Relaxed structures: P63/mmc TaS2(0001) on P63/mmc Mg(0001)

12 cells of TaS2(0001) on 13 of Mg(0001), with [1-100] along [7-5-20]; the film is strained by −1.6% and −1.6% in the plane and +1.4% along its normal. The learned potential PET-MAD placed the film on the substrate, for up to three pairs of terminations. DFT then relaxed up to 6 Å on each side of the interface, with the rest of the substrate held and the rest of the film rigid, and the same atoms of each slab alone.

The interface (65 Mg, 48 S and 24 Ta atoms), relaxed in r2SCAN+rVV10:
137
Lattice="-3.1418 10.8834 0 -7.8544 -8.1625 0 0 0 35.84" pbc="T T F"
Mg -7.854 -4.534 7.096
Mg -4.713 -4.534 7.096
Mg -9.425 -1.814 7.096
Mg -6.283 -1.814 7.096
Mg -3.142 -1.814 7.096
Mg -7.854 0.907 7.096
Mg -4.713 0.907 7.096
Mg -1.571 0.907 7.096
Mg -9.425 3.628 7.096
Mg -6.283 3.628 7.096
Mg -3.142 3.628 7.096
Mg -4.713 6.349 7.096
Mg -3.142 9.07 7.096
Mg -7.853 -6.35 9.713
Mg -6.282 -3.629 9.713
Mg -7.853 -0.908 9.713
Mg -4.711 -0.908 9.713
Mg -1.57 -0.908 9.713
Mg -9.424 1.813 9.713
Mg -6.282 1.813 9.713
Mg -3.14 1.813 9.713
Mg -7.853 4.534 9.713
Mg -4.711 4.534 9.713
Mg -1.57 4.534 9.713
Mg -6.282 7.254 9.713
Mg -3.14 7.254 9.713
Mg -7.854 -4.535 12.31
Mg -4.713 -4.535 12.31
Mg -9.425 -1.814 12.31
Mg -6.284 -1.814 12.31
Mg -3.142 -1.814 12.31
Mg -7.854 0.907 12.31
Mg -4.713 0.907 12.31
Mg -1.571 0.907 12.31
Mg -9.425 3.628 12.31
Mg -6.284 3.628 12.31
Mg -3.142 3.628 12.31
Mg -4.713 6.349 12.31
Mg -3.142 9.069 12.31
Mg -7.845 -6.366 14.785
Mg -3.18 1.812 14.792
Mg -1.561 4.563 14.784
Mg -6.25 -3.626 14.864
Mg -7.842 -0.879 14.882
Mg -4.73 -0.921 14.903
Mg -1.604 -0.935 14.872
Mg -9.43 1.79 14.879
Mg -6.331 1.822 14.888
Mg -7.841 4.543 14.891
Mg -4.733 4.576 14.868
Mg -3.158 7.278 14.897
Mg -6.288 7.261 15.005
Mg -7.846 -4.59 17.185
Mg -1.607 0.943 17.194
Mg -3.074 3.65 17.19
Mg -9.354 -1.835 17.291
Mg -4.73 0.969 17.318
Mg -9.454 3.584 17.302
Mg -6.287 -1.929 17.426
Mg -6.174 3.671 17.433
Mg -3.216 9.137 17.433
Mg -4.674 -4.696 17.558
Mg -3.287 -1.754 17.579
Mg -7.846 0.897 17.579
Mg -4.568 6.453 17.565
S -4.952 -3.124 19.445
S -4.885 8.586 19.442
S -7.314 -0.905 19.475
S -4.113 0.001 19.502
S -9.63 1.363 19.47
S -6.497 2.233 19.472
S -8.889 4.551 19.502
S -5.766 5.392 19.451
S -2.588 6.303 19.503
S -8.098 -4.084 19.559
S -0.994 0.912 19.556
S -3.355 3.146 19.561
Ta -7.551 -5.889 21.146
Ta -6.776 -2.719 21.111
Ta -3.606 -1.83 21.084
Ta -9.148 -0.46 21.104
Ta -5.976 0.424 21.105
Ta -2.831 1.337 21.148
Ta -8.328 2.723 21.102
Ta -5.203 3.61 21.114
Ta -2.075 4.524 21.149
Ta -7.562 5.913 21.083
Ta -4.434 6.78 21.083
Ta -3.62 9.964 21.107
S -4.925 -3.169 22.646
S -5.74 5.437 22.645
S -4.93 8.59 22.645
S -8.07 -4.069 22.693
S -7.306 -0.907 22.657
S -4.153 -0.04 22.666
S -0.99 0.879 22.692
S -9.637 1.358 22.653
S -6.507 2.243 22.654
S -3.386 3.16 22.696
S -8.833 4.536 22.662
S -2.606 6.36 22.666
S -6.245 -4.544 25.631
S -8.602 -2.277 25.631
S -5.46 -1.37 25.631
S -2.318 -0.463 25.631
S -7.816 0.898 25.631
S -4.675 1.805 25.631
S -1.533 2.712 25.631
S -10.173 3.165 25.631
S -7.031 4.072 25.631
S -3.889 4.979 25.631
S -6.245 7.246 25.631
S -3.104 8.153 25.631
Ta -7.553 -5.902 27.192
Ta -6.768 -2.728 27.192
Ta -3.626 -1.821 27.192
Ta -9.124 -0.46 27.192
Ta -5.982 0.447 27.192
Ta -2.84 1.354 27.192
Ta -8.338 2.714 27.192
Ta -5.197 3.621 27.192
Ta -2.055 4.528 27.192
Ta -7.553 5.888 27.192
Ta -4.411 6.795 27.192
Ta -3.626 9.97 27.192
S -6.242 -4.54 28.767
S -8.599 -2.273 28.767
S -5.457 -1.366 28.767
S -2.315 -0.459 28.767
S -7.813 0.901 28.767
S -4.672 1.808 28.767
S -1.53 2.715 28.767
S -10.17 3.169 28.767
S -7.028 4.076 28.767
S -3.886 4.982 28.767
S -6.242 7.25 28.767
S -3.101 8.157 28.767

The strained slab of P63/mmc TaS2(0001) alone (48 S and 24 Ta atoms), relaxed in r2SCAN+rVV10:
72
Lattice="-3.1418 10.8834 0 -7.8544 -8.1625 0 0 0 22.4" pbc="T T F"
S -8.083 -4.091 6.572
S -4.941 -3.184 6.572
S -7.297 -0.917 6.572
S -4.156 -0.009 6.572
S -1.014 0.897 6.572
S -9.654 1.351 6.572
S -6.512 2.258 6.572
S -3.37 3.164 6.572
S -8.868 4.524 6.572
S -5.727 5.432 6.572
S -2.584 6.339 6.573
S -4.941 8.606 6.573
Ta -7.558 -5.901 8.149
Ta -6.771 -2.731 8.149
Ta -3.631 -1.82 8.149
Ta -9.128 -0.459 8.149
Ta -5.99 0.445 8.149
Ta -2.844 1.351 8.149
Ta -8.342 2.711 8.149
Ta -5.202 3.622 8.149
Ta -2.062 4.526 8.149
Ta -7.561 5.886 8.149
Ta -4.415 6.792 8.149
Ta -3.633 9.969 8.149
S -8.08 -4.088 9.711
S -4.938 -3.181 9.711
S -7.295 -0.914 9.711
S -4.154 -0.006 9.711
S -1.011 0.9 9.711
S -9.651 1.354 9.711
S -6.509 2.261 9.711
S -3.368 3.167 9.711
S -8.866 4.527 9.711
S -5.724 5.435 9.711
S -2.581 6.342 9.711
S -4.938 8.609 9.711
S -6.245 -4.538 12.691
S -8.601 -2.271 12.691
S -5.459 -1.364 12.691
S -2.318 -0.457 12.691
S -7.816 0.904 12.691
S -4.674 1.811 12.691
S -1.532 2.717 12.691
S -10.172 3.171 12.691
S -7.03 4.078 12.691
S -3.888 4.985 12.691
S -6.245 7.252 12.691
S -3.103 8.159 12.691
Ta -7.553 -5.896 14.253
Ta -6.767 -2.722 14.253
Ta -3.625 -1.815 14.253
Ta -9.123 -0.455 14.253
Ta -5.982 0.452 14.253
Ta -2.84 1.359 14.253
Ta -8.338 2.72 14.253
Ta -5.196 3.627 14.253
Ta -2.054 4.534 14.253
Ta -7.553 5.894 14.253
Ta -4.411 6.801 14.253
Ta -3.625 9.975 14.253
S -6.242 -4.535 15.828
S -8.598 -2.267 15.828
S -5.457 -1.36 15.828
S -2.315 -0.453 15.828
S -7.813 0.907 15.828
S -4.671 1.814 15.828
S -1.529 2.721 15.828
S -10.169 3.174 15.828
S -7.027 4.081 15.828
S -3.886 4.988 15.828
S -6.242 7.256 15.828
S -3.1 8.163 15.828
